Relaxed structures from a DFT study of N on O's site in amorphous InGaZnO4 of low density (5.53 g/cm³)

They can include metastable forms and reference structures, such as a clean host or a free molecule. Learned potentials proposed many of the starting structures, and made any amorphous part.

A periodic cell (Ga24In24NO95Zn24, charge +1), relaxed in r2SCAN:
168
Lattice="13.1425 0 0 0 13.1425 0 0 0 13.1425" pbc="T T T"
O 3.695 0.065 0.092
Zn 5.314 4.406 0.109
Zn 10.001 7.145 0.177
Zn 7.474 2.082 0.283
O 11.263 1.045 0.397
O 11.868 7.409 0.384
O 5.413 10.742 0.413
O 3.543 5.129 0.626
O 11.276 4.225 0.76
Ga 8.387 9.639 0.944
Ga 6.625 12.102 0.864
In 11.773 9.805 1.137
Zn 2.353 3.573 1.241
O 6.991 8.385 1.181
O 2.769 10.211 1.189
O 0.926 13.031 1.247
In 12.774 5.617 1.256
O 4.033 7.885 1.268
Ga 2.17 8.418 1.251
O 8.109 11.308 1.45
O 6.129 5.494 1.499
Ga 5.303 9.242 1.502
Ga 12.315 0.334 1.69
O 9.074 6.214 1.704
O 9.951 8.995 1.696
In 9.44 4.126 1.781
Zn 3.948 0.628 1.916
Ga 4.433 6.194 2.026
O 8.071 2.445 2.1
Ga 7.3 6.772 2.119
O 11.816 11.709 2.145
O 3.69 2.476 2.203
O 0.415 9.381 2.192
O 5.924 0.049 2.251
In 1.595 11.385 2.371
O 0.939 4.242 2.453
O 1.485 7.007 2.544
O 11.905 6.746 3.018
O 12.262 1.583 3.07
O 5.619 9.895 3.194
In 10.004 7.732 3.303
O 3.581 5.151 3.394
Ga 0.141 7.978 3.421
O 3.342 12.492 3.37
O 5.308 7.029 3.529
In 6.938 1.603 3.552
O 10.232 3.998 3.707
O 7.944 7.453 3.743
Ga 3.903 3.344 3.766
Ga 1.621 5.42 3.832
In 5.334 11.806 3.841
In 10.483 1.969 4.149
In 0.239 2.89 4.223
O 11.026 9.506 4.195
O 0.822 11.714 4.241
In 11.899 11.38 4.272
O 5.544 2.994 4.503
Zn 11.4 5.369 4.507
Zn 6.216 8.56 4.472
O 2.309 3.327 4.76
O 6.135 0.289 4.946
O 0.053 4.866 4.873
Ga 4.125 6.556 4.895
O 10.854 13.08 4.878
O 8.608 1.583 5.001
O 2.33 6.452 5.209
O 0.197 8.281 5.216
In 2.322 12.894 5.196
O 10.298 6.854 5.289
Zn 8.341 6.598 5.508
O 0.909 1.235 5.83
O 11.685 2.486 5.839
O 4.476 8.243 5.78
O 5.223 10.974 5.765
O 7.98 11.451 5.79
Zn 9.142 12.902 5.818
Zn 6.039 4.236 6.027
In 11.432 8.554 5.979
O 3.608 1.3 6.089
Ga 5.424 1.408 6.24
O 7.268 8.131 6.216
O 7.938 4.908 6.329
O 4.941 5.686 6.309
Ga 2.251 2.485 6.421
Zn 8.385 2.881 6.404
Zn 1.424 7.47 6.495
In 12.107 0.483 6.648
O 12.291 11.416 6.597
In 3.701 9.943 6.654
Zn 8.14 9.759 6.75
O 2.616 11.702 6.832
Ga 6.481 11.814 6.798
O 6.511 2.649 7.045
In 5.664 7.382 7.348
O 9.939 9.432 7.278
Zn 0.873 10.887 7.324
O 1.895 9.159 7.464
O 5.671 0.099 7.596
Zn 11.56 3.346 7.553
O 10.075 13.015 7.606
O 11.899 7.975 7.928
O 9.533 3.177 7.966
O 2.188 3.354 7.957
Zn 10.82 11.195 8.007
O 7.039 10.67 8.181
In 8.167 5.003 8.421
O 1.416 6.739 8.416
O 4.559 9.031 8.496
O 12.088 1.486 8.551
O 12.394 4.693 8.559
Ga 10.168 8.105 8.607
Zn 1.194 4.814 8.741
O 9.792 6.287 8.816
O 6.617 6.397 8.863
O 0.953 11.889 8.985
In 9.669 1.367 9.054
Ga 13.129 7.66 9.187
Ga 5.95 0.758 9.269
In 2.696 8.335 9.309
Zn 3.054 2.814 9.625
In 2.761 12.55 9.628
O 7.704 0.733 9.704
O 4.977 2.365 9.669
O 11.434 10.619 9.71
Ga 11.248 5.455 9.756
In 5.971 10.024 9.756
Ga 13.126 1.248 10.042
O 9.339 8.889 10.004
O 1.883 1.273 10.191
O 7.629 4.003 10.206
O 0.865 8.934 10.212
N 4.745 12.85 10.382
O 2.165 4.381 10.512
Zn 5.539 6.716 10.486
O 12.14 6.887 10.514
Ga 5.92 3.534 10.729
O 3.673 7.216 10.66
In 0.173 10.945 10.707
O 10.404 4.338 10.886
O 6.47 8.43 10.937
O 5.087 11.516 10.902
O 10.021 1.316 11.081
O 12.711 2.736 11.098
Ga 8.209 8.059 11.225
Ga 10.316 10.146 11.162
O 12.89 13.03 11.337
O 5.221 5.073 11.397
Zn 8.358 13.125 11.368
Ga 8.729 4.675 11.538
O 2.148 11.614 11.535
O 9.633 11.751 11.712
Ga 1.006 3.617 11.768
O 8.681 6.452 11.951
Zn 12.995 7.914 12.037
Zn 11.049 12.988 12.036
Zn 5.06 0.83 12.094
In 2.677 6.071 12.065
O 12 9.952 12.207
In 10.977 2.817 12.347
O 5.821 2.668 12.436
In 1.672 0.415 12.501
O 9.126 9.109 12.45
O 6.964 0.268 12.718
O 0.808 5.171 12.709
O 1.639 7.808 12.771
Zn 3.664 11.207 12.777
O 1.857 2.45 12.886
O 8.785 3.477 12.927

A periodic cell (Ga24In24NO95Zn24, charge +1), relaxed in HSE06:
168
Lattice="13.1425 0 0 0 13.1425 0 0 0 13.1425" pbc="T T T"
O 3.677 0.07 0.11
Zn 5.331 4.43 0.08
Zn 9.996 7.124 0.16
Zn 7.469 2.085 0.291
O 11.858 7.28 0.328
O 11.292 1.056 0.369
O 5.407 10.75 0.447
O 3.56 5.143 0.604
O 11.263 4.156 0.775
Ga 8.401 9.633 0.941
Ga 6.628 12.102 0.896
In 11.705 9.981 1.148
Zn 2.344 3.602 1.222
In 12.727 5.569 1.213
O 4.101 7.877 1.24
Ga 2.255 8.366 1.235
O 7.017 8.384 1.189
O 2.741 10.169 1.241
O 0.856 12.965 1.255
O 8.114 11.295 1.445
O 6.148 5.492 1.496
Ga 5.344 9.241 1.52
Ga 12.28 0.376 1.722
O 9.085 6.194 1.69
O 9.978 9.001 1.68
In 9.431 4.11 1.779
Zn 3.948 0.63 1.934
Ga 4.462 6.188 2.02
O 8.051 2.456 2.109
Ga 7.329 6.761 2.104
O 3.637 2.472 2.209
O 0.26 9.499 2.237
O 11.649 11.813 2.185
O 5.919 0.044 2.273
O 0.938 4.325 2.427
In 1.566 11.354 2.39
O 1.542 7.147 2.579
O 11.914 6.78 2.997
O 12.258 1.644 3.079
O 5.643 9.912 3.201
In 10.019 7.765 3.3
O 3.567 5.166 3.373
Ga 0.118 8.041 3.386
O 3.328 12.47 3.365
O 5.309 7.025 3.526
In 6.936 1.616 3.567
Ga 3.887 3.36 3.749
O 10.226 4.004 3.697
O 7.967 7.441 3.723
Ga 1.614 5.479 3.802
In 5.316 11.808 3.865
In 10.493 2.001 4.187
In 0.244 2.922 4.242
O 0.75 11.792 4.199
O 10.935 9.555 4.26
In 11.856 11.396 4.281
O 5.538 3.019 4.455
Zn 11.404 5.39 4.466
Zn 6.232 8.552 4.461
O 2.307 3.319 4.753
O 0.06 4.895 4.841
O 6.13 0.297 4.939
Ga 4.122 6.567 4.888
O 10.863 13.113 4.903
O 8.611 1.602 5.001
O 2.331 6.465 5.198
O 0.163 8.304 5.193
In 2.283 12.914 5.152
O 10.303 6.863 5.269
Zn 8.354 6.59 5.495
O 0.91 1.253 5.824
O 11.705 2.509 5.849
O 4.496 8.245 5.766
O 5.238 10.97 5.778
O 7.993 11.464 5.824
Zn 9.148 12.921 5.833
Zn 6.027 4.233 5.997
In 11.417 8.546 5.982
O 3.604 1.281 6.077
O 7.282 8.128 6.205
Ga 5.413 1.374 6.255
O 7.929 4.91 6.344
O 4.943 5.694 6.291
Ga 2.266 2.478 6.411
Zn 8.359 2.883 6.421
Zn 1.399 7.481 6.469
In 12.116 0.498 6.646
In 3.704 9.925 6.629
O 12.308 11.457 6.623
O 2.586 11.635 6.676
Zn 8.16 9.755 6.756
Ga 6.49 11.789 6.822
O 6.478 2.645 7.017
In 5.678 7.378 7.32
O 9.951 9.425 7.302
Zn 0.896 10.881 7.31
O 1.915 9.135 7.455
O 5.686 0.082 7.61
Zn 11.548 3.323 7.592
O 10.079 13.026 7.627
O 2.215 3.358 7.937
O 11.913 7.978 7.924
O 9.521 3.152 7.979
Zn 10.844 11.202 8.02
O 7.038 10.643 8.195
In 8.166 5.024 8.422
O 1.407 6.731 8.405
O 12.126 1.472 8.541
O 4.556 9.009 8.481
O 12.394 4.68 8.577
Ga 10.193 8.099 8.62
Zn 1.2 4.805 8.726
O 9.8 6.283 8.813
O 6.61 6.398 8.836
O 1.087 11.787 9.015
In 9.634 1.352 9.058
Ga 13.138 7.658 9.187
Ga 5.947 0.73 9.288
In 2.695 8.308 9.281
Zn 3.066 2.809 9.604
O 7.697 0.707 9.724
O 4.991 2.339 9.681
In 5.951 9.997 9.742
O 11.46 10.621 9.729
Ga 11.256 5.457 9.764
In 2.781 12.548 9.761
Ga 13.139 1.254 10.042
O 9.375 8.875 10.022
O 1.889 1.275 10.188
O 7.641 4.006 10.191
O 0.885 8.916 10.215
N 4.768 12.814 10.407
O 2.167 4.359 10.51
Zn 5.532 6.711 10.464
O 12.139 6.896 10.501
O 3.655 7.187 10.636
Ga 5.941 3.514 10.722
In 0.193 10.921 10.707
O 10.413 4.352 10.905
O 6.482 8.424 10.913
O 5.097 11.486 10.887
O 10.021 1.312 11.067
O 12.708 2.727 11.096
Ga 8.215 8.062 11.221
Ga 10.332 10.141 11.167
O 12.909 13.014 11.306
O 5.249 5.058 11.369
Zn 8.362 13.101 11.389
Ga 8.731 4.672 11.533
O 2.127 11.616 11.619
O 9.659 11.744 11.72
Ga 1.013 3.59 11.758
O 8.662 6.447 11.933
In 2.667 6.053 12.044
Zn 11.071 12.998 12.012
Zn 5.069 0.813 12.119
Zn 12.993 7.912 12.066
O 12.003 9.948 12.236
In 10.969 2.809 12.332
O 5.828 2.664 12.431
O 9.124 9.105 12.449
In 1.633 0.401 12.557
O 6.972 0.257 12.744
O 0.832 5.132 12.712
O 1.656 7.782 12.777
O 1.816 2.425 12.907
O 8.779 3.477 12.921
Zn 3.645 11.205 12.852

A periodic cell (Ga24In24NO95Zn24, net moment 1 μB), relaxed in r2SCAN:
168
Lattice="13.1425 0 0 0 13.1425 0 0 0 13.1425" pbc="T T T"
O 3.671 0.079 0.101
Zn 5.394 4.365 0.14
Zn 7.578 2.104 0.289
Zn 10.142 7.045 0.342
O 5.387 10.758 0.342
O 11.248 1.126 0.356
O 12.004 7.485 0.372
O 3.586 5.073 0.619
O 11.321 4.359 0.767
Ga 6.62 12.098 0.896
Ga 2.352 8.291 1.05
Ga 8.407 9.666 1.022
In 11.769 9.81 1.056
O 4.182 7.838 1.156
O 7.047 8.364 1.202
O 2.653 10.114 1.182
Zn 2.366 3.598 1.317
O 0.846 13.018 1.26
In 12.882 5.672 1.37
O 6.218 5.438 1.493
Ga 5.387 9.237 1.452
O 9.976 8.868 1.607
Ga 12.227 0.322 1.661
O 8.013 11.275 1.653
In 9.509 4.131 1.839
O 9.104 6.198 1.846
Zn 3.911 0.586 1.93
Ga 4.505 6.142 1.967
O 11.555 11.768 2.047
O 8.183 2.371 2.133
Ga 7.296 6.774 2.221
O 5.883 0.041 2.256
O 3.622 2.425 2.288
O 1.442 7.196 2.269
In 1.519 11.35 2.355
O 0.081 9.647 2.537
O 0.959 4.289 2.557
O 12.175 1.599 3.024
O 11.972 6.759 3.095
O 5.584 9.875 3.162
O 3.315 12.398 3.325
O 3.635 5.136 3.376
O 5.424 6.988 3.427
In 10.035 7.772 3.37
Ga 0.238 8.015 3.426
In 6.949 1.546 3.526
Ga 3.95 3.33 3.805
O 10.286 3.958 3.754
O 7.972 7.526 3.808
In 5.306 11.76 3.872
In 10.399 1.888 4.115
Ga 1.626 5.161 4.105
In 11.826 11.317 4.115
O 0.659 11.971 4.117
In 0.122 2.774 4.313
O 10.77 9.561 4.345
O 5.597 2.959 4.496
Zn 6.235 8.578 4.482
Zn 11.406 5.374 4.565
O 2.334 3.434 4.814
Ga 4.125 6.541 4.752
O 6.135 0.238 4.918
O 10.803 13.005 4.852
O 8.562 1.542 5.026
O 0.002 4.723 5.04
O 2.28 6.579 5.037
In 2.26 12.908 5.101
O 0.201 8.315 5.234
O 10.326 6.847 5.341
Zn 8.367 6.625 5.569
O 4.481 8.199 5.591
O 0.904 1.289 5.797
O 11.604 2.366 5.832
O 5.265 10.898 5.796
Zn 9.121 12.844 5.831
O 3.597 1.324 5.932
O 7.952 11.415 5.934
In 11.443 8.594 6.033
Zn 6.053 4.209 6.068
Ga 5.414 1.368 6.178
O 4.847 5.603 6.178
O 7.938 4.886 6.321
O 7.242 8.107 6.279
Ga 2.264 2.476 6.434
Zn 8.384 2.861 6.414
Zn 1.451 7.48 6.524
In 12.077 0.393 6.626
In 3.68 9.836 6.572
O 12.312 11.384 6.631
O 2.553 11.562 6.556
Zn 8.088 9.719 6.9
Ga 6.435 11.777 6.905
O 6.495 2.585 7.048
In 5.588 7.251 7.266
O 9.909 9.405 7.36
Zn 0.908 10.876 7.375
Zn 11.591 3.285 7.509
O 5.58 0.102 7.587
O 1.931 9.148 7.564
O 10.076 13.018 7.603
O 9.542 3.191 7.961
O 2.174 3.279 7.995
O 11.963 8.037 7.969
Zn 10.806 11.181 7.996
O 1.417 6.672 8.308
O 4.654 8.848 8.273
In 8.238 4.991 8.43
O 7.02 10.729 8.351
O 12.138 1.455 8.524
O 12.415 4.602 8.52
Zn 1.226 4.815 8.699
O 6.554 6.198 8.739
Ga 10.258 8.117 8.691
O 9.853 6.289 8.81
In 9.727 1.374 9.046
Ga 5.947 1.006 9.143
Ga 0.148 7.695 9.148
O 1.15 11.807 9.054
O 5.013 2.634 9.542
O 7.69 0.929 9.619
In 2.84 8.759 9.562
Zn 3.052 2.752 9.671
Ga 11.318 5.429 9.701
In 5.8 9.899 9.721
O 11.423 10.665 9.692
In 2.916 12.345 9.924
Ga 0.05 1.291 10.023
O 9.48 8.824 10.139
O 0.866 8.981 10.243
O 1.933 1.234 10.284
O 7.667 4.156 10.31
N 4.764 0.152 10.39
Zn 5.584 6.685 10.352
O 12.306 6.795 10.432
O 3.715 7.118 10.372
O 3.942 10.448 10.405
O 2.191 4.356 10.536
Ga 5.952 3.636 10.74
In 0.122 10.979 10.727
O 6.532 8.342 10.848
O 10.449 4.455 10.948
O 9.977 1.481 11.078
O 12.733 2.809 11.056
Ga 10.256 10.298 11.15
Zn 8.271 0.152 11.286
O 12.838 13.107 11.288
Ga 8.248 8.155 11.356
O 5.174 5.134 11.456
O 9.566 11.954 11.474
Ga 8.791 4.803 11.623
Ga 0.981 3.704 11.803
O 1.968 11.677 11.771
In 2.941 5.959 11.892
Zn 0.105 7.333 12.036
Zn 11.009 13.085 11.97
O 8.782 6.57 12.117
Zn 5.106 0.849 12.185
O 11.847 10.293 12.236
In 11.02 2.905 12.347
O 5.906 2.692 12.418
O 8.915 9.488 12.418
In 1.601 0.495 12.547
O 1.924 7.754 12.518
O 0.804 5.307 12.686
O 7.002 0.282 12.779
Zn 3.547 11.145 12.812
O 1.739 2.532 12.985
O 8.823 3.567 12.992

A periodic cell (Ga24In24NO95Zn24, net moment 1 μB), relaxed in HSE06:
168
Lattice="13.1425 0 0 0 13.1425 0 0 0 13.1425" pbc="T T T"
O 3.66 0.098 0.127
Zn 5.386 4.397 0.11
Zn 7.564 2.118 0.295
Zn 10.125 7.042 0.339
O 11.257 1.131 0.36
O 11.988 7.449 0.381
O 5.376 10.771 0.369
O 3.583 5.101 0.594
O 11.318 4.33 0.775
Ga 6.617 12.105 0.916
Ga 8.406 9.666 1.013
Ga 2.338 8.298 1.058
In 11.748 9.84 1.068
O 4.17 7.868 1.176
O 7.044 8.377 1.21
O 2.619 10.122 1.218
Zn 2.364 3.612 1.298
O 0.836 13.012 1.265
In 12.864 5.657 1.362
O 6.208 5.464 1.47
Ga 5.389 9.249 1.472
O 9.976 8.884 1.62
O 8.024 11.278 1.626
Ga 12.226 0.337 1.673
In 9.508 4.123 1.833
O 9.095 6.183 1.834
Zn 3.907 0.599 1.96
Ga 4.505 6.161 1.951
O 8.15 2.399 2.135
O 11.554 11.785 2.066
Ga 7.299 6.776 2.207
O 5.882 0.042 2.276
O 3.618 2.443 2.275
O 1.431 7.214 2.279
In 1.488 11.355 2.375
O 0.962 4.309 2.539
O 0.057 9.649 2.527
O 12.181 1.602 3.048
O 11.955 6.76 3.083
O 5.607 9.909 3.167
O 3.304 12.407 3.346
O 3.635 5.155 3.354
O 5.428 6.997 3.412
In 10.036 7.785 3.368
Ga 0.213 8.02 3.414
In 6.951 1.562 3.536
O 10.282 3.943 3.742
Ga 3.957 3.356 3.777
O 7.985 7.516 3.79
In 5.293 11.777 3.891
In 10.419 1.895 4.147
Ga 1.628 5.162 4.088
In 11.812 11.329 4.124
O 0.648 11.958 4.134
In 0.132 2.766 4.33
O 10.787 9.564 4.358
O 5.604 2.986 4.45
Zn 11.406 5.368 4.536
Zn 6.24 8.579 4.464
Ga 4.123 6.555 4.734
O 2.347 3.436 4.797
O 6.135 0.256 4.917
O 10.809 13.009 4.87
O 8.575 1.55 5.02
O 0.004 4.712 5.011
O 2.286 6.563 5.034
In 2.249 12.903 5.114
O 0.182 8.291 5.223
O 10.328 6.848 5.324
Zn 8.373 6.622 5.554
O 4.486 8.211 5.565
O 0.922 1.299 5.788
O 11.622 2.362 5.848
O 5.252 10.924 5.808
Zn 9.122 12.854 5.844
O 3.605 1.315 5.941
O 7.952 11.426 5.95
Zn 6.062 4.214 6.02
In 11.439 8.567 6.031
O 4.865 5.617 6.145
Ga 5.414 1.351 6.198
O 7.946 4.89 6.329
O 7.251 8.11 6.259
Ga 2.286 2.483 6.418
Zn 8.374 2.861 6.421
Zn 1.448 7.475 6.511
O 2.561 11.546 6.538
In 12.073 0.397 6.644
In 3.69 9.828 6.564
O 12.329 11.42 6.663
Zn 8.102 9.721 6.895
Ga 6.437 11.764 6.919
O 6.482 2.596 7.015
In 5.607 7.242 7.229
O 9.92 9.396 7.361
Zn 0.93 10.886 7.393
O 1.947 9.142 7.542
O 5.61 0.102 7.604
Zn 11.583 3.253 7.554
O 10.076 13.029 7.622
O 9.529 3.17 7.977
O 2.196 3.292 7.973
O 11.962 8.035 7.968
Zn 10.828 11.181 8.009
O 4.658 8.799 8.241
O 1.409 6.676 8.305
O 7.007 10.703 8.349
In 8.235 5.001 8.428
O 12.16 1.443 8.529
O 12.413 4.599 8.529
Zn 1.226 4.815 8.687
O 6.553 6.201 8.715
Ga 10.263 8.112 8.691
O 9.853 6.285 8.81
In 9.693 1.363 9.058
Ga 0.144 7.694 9.147
O 1.161 11.805 9.079
Ga 5.939 0.978 9.179
In 2.834 8.744 9.524
O 7.681 0.898 9.647
O 5.023 2.612 9.552
Zn 3.051 2.755 9.658
Ga 11.319 5.43 9.704
In 5.784 9.854 9.686
O 11.432 10.677 9.714
Ga 0.059 1.276 10.033
In 2.915 12.329 9.952
O 9.499 8.819 10.142
O 0.876 8.986 10.217
O 1.937 1.232 10.284
O 7.671 4.165 10.3
Zn 5.571 6.681 10.328
O 3.929 10.439 10.286
N 4.751 0.137 10.416
O 12.305 6.797 10.427
O 3.704 7.136 10.391
O 2.184 4.357 10.536
Ga 5.96 3.631 10.73
In 0.134 10.968 10.735
O 6.545 8.336 10.824
O 10.46 4.453 10.953
O 9.985 1.467 11.073
O 12.734 2.788 11.07
Ga 10.273 10.288 11.162
Zn 8.275 0.117 11.312
Ga 8.255 8.148 11.34
O 12.856 13.094 11.299
O 5.17 5.125 11.422
O 9.579 11.934 11.515
Ga 8.8 4.793 11.617
Ga 0.981 3.694 11.797
O 1.986 11.678 11.79
In 2.917 5.969 11.883
Zn 11.021 13.086 11.973
O 8.781 6.561 12.095
Zn 0.084 7.315 12.051
Zn 5.101 0.862 12.21
O 11.865 10.268 12.248
In 11.019 2.896 12.345
O 5.909 2.707 12.415
O 8.932 9.454 12.421
O 1.902 7.743 12.537
In 1.596 0.492 12.557
O 0.795 5.29 12.685
O 6.996 0.283 12.795
Zn 3.526 11.187 12.906
O 1.737 2.524 12.977
O 8.833 3.562 12.985

A periodic cell (Ga24In24NO95Zn24, charge -1), relaxed in r2SCAN:
168
Lattice="13.1425 0 0 0 13.1425 0 0 0 13.1425" pbc="T T T"
O 3.711 0.027 0.035
Zn 5.372 4.37 0.047
Zn 9.949 7.186 0.148
Zn 7.494 2.094 0.238
O 11.839 7.393 0.325
O 5.421 10.73 0.305
O 11.256 1.072 0.374
O 3.575 5.086 0.567
O 11.277 4.222 0.76
Ga 6.62 12.081 0.87
Ga 8.352 9.621 0.958
In 11.736 9.86 1.124
In 12.756 5.64 1.224
O 4.078 7.832 1.22
O 6.967 8.371 1.198
Zn 2.355 3.602 1.256
Ga 2.217 8.344 1.25
O 2.842 10.117 1.26
O 0.895 13.046 1.294
O 6.175 5.435 1.467
Ga 5.285 9.257 1.466
O 8.061 11.265 1.533
Ga 12.283 0.354 1.688
O 9.043 6.248 1.723
O 9.944 8.99 1.675
Zn 3.966 0.622 1.837
In 9.425 4.164 1.76
Ga 4.483 6.143 1.956
O 8.11 2.439 2.066
O 11.691 11.758 2.121
O 5.917 0.048 2.227
O 3.625 2.444 2.236
Ga 7.237 6.784 2.207
O 0.362 9.437 2.182
In 1.616 11.369 2.316
O 0.946 4.304 2.458
O 1.506 7.069 2.56
O 11.93 6.773 3
O 12.255 1.628 3.052
O 5.6 9.918 3.158
In 10.02 7.739 3.293
O 3.349 12.473 3.302
O 3.609 5.177 3.355
O 5.434 6.997 3.439
Ga 0.142 8.036 3.423
In 6.947 1.623 3.506
O 10.232 4.028 3.69
Ga 3.912 3.357 3.761
O 7.977 7.525 3.781
Ga 1.636 5.456 3.852
In 5.326 11.818 3.859
In 10.486 1.992 4.13
O 0.771 11.791 4.135
In 0.252 2.918 4.223
O 11.078 9.499 4.187
In 11.884 11.4 4.237
O 5.596 3.067 4.408
Zn 11.411 5.389 4.495
Zn 6.247 8.62 4.478
O 2.328 3.413 4.778
Ga 4.192 6.575 4.824
O 6.162 0.315 4.892
O 0.061 4.895 4.88
O 10.846 13.088 4.874
O 8.62 1.601 4.977
In 2.305 12.912 5.093
O 2.392 6.495 5.186
O 0.248 8.28 5.228
O 10.337 6.878 5.288
Zn 8.377 6.68 5.558
O 4.54 8.265 5.635
O 0.935 1.27 5.758
O 11.706 2.498 5.81
O 5.269 10.962 5.777
Zn 9.131 12.93 5.838
O 3.646 1.328 5.947
Zn 6.092 4.272 5.961
In 11.48 8.569 5.993
O 8.013 11.456 5.96
Ga 5.459 1.404 6.213
O 7.992 4.941 6.301
O 5.003 5.726 6.251
O 7.297 8.182 6.266
Ga 2.292 2.478 6.399
Zn 8.421 2.92 6.371
Zn 1.506 7.473 6.544
In 12.135 0.49 6.619
In 3.71 9.883 6.622
O 12.34 11.445 6.616
O 2.575 11.596 6.586
Ga 6.466 11.772 6.905
O 6.538 2.68 6.96
Zn 8.118 9.767 7
O 9.974 9.432 7.303
In 5.668 7.415 7.361
Zn 0.93 10.889 7.368
Zn 11.625 3.321 7.549
O 5.673 0.134 7.563
O 1.926 9.148 7.569
O 10.117 13.066 7.604
O 9.584 3.195 7.927
O 11.987 8.036 7.941
O 2.195 3.25 7.983
Zn 10.842 11.222 7.988
In 8.203 5.034 8.401
O 1.462 6.675 8.373
O 4.637 8.983 8.372
O 6.96 10.703 8.353
O 12.22 1.484 8.502
O 12.45 4.65 8.563
Ga 10.272 8.112 8.643
Zn 1.278 4.792 8.735
O 9.863 6.289 8.763
O 6.648 6.376 8.844
In 9.65 1.408 9.037
O 1.193 11.757 9.075
Ga 0.117 7.628 9.159
Ga 5.915 0.706 9.284
O 5.007 2.374 9.611
In 2.818 8.65 9.557
O 7.707 0.784 9.652
Zn 3.065 2.681 9.657
Ga 11.299 5.445 9.726
O 11.41 10.676 9.709
In 5.655 10.319 9.92
Ga 0.074 1.219 10.02
O 9.401 8.867 10.025
In 2.967 12.236 9.997
O 7.699 3.965 10.158
O 1.964 1.146 10.298
O 0.815 8.911 10.294
N 5.037 12.59 10.376
O 2.197 4.291 10.526
Zn 5.539 6.773 10.45
O 12.19 6.872 10.459
O 3.63 7.045 10.519
Ga 5.972 3.508 10.681
O 3.715 10.194 10.69
In 0.133 10.963 10.716
O 6.423 8.542 10.833
O 10.424 4.392 10.901
O 9.994 1.364 11.063
O 12.721 2.72 11.058
Ga 8.13 8.13 11.176
Ga 10.287 10.172 11.157
O 12.804 13.041 11.269
Zn 8.333 13.135 11.293
O 5.384 5.085 11.376
Ga 8.723 4.726 11.507
O 9.596 11.774 11.707
Ga 0.991 3.606 11.765
O 1.884 11.643 11.839
O 8.644 6.508 11.899
Zn 5.159 0.613 12.027
In 2.675 6.039 12.012
Zn 12.999 7.924 12
Zn 11.013 13.023 11.998
O 11.936 9.972 12.207
In 10.982 2.841 12.317
O 5.842 2.604 12.373
O 9.049 9.146 12.441
In 1.653 0.456 12.557
O 7.049 0.24 12.749
O 0.799 5.175 12.685
Zn 3.562 10.968 12.684
O 1.653 7.776 12.771
O 8.775 3.532 12.907
O 1.756 2.469 12.969
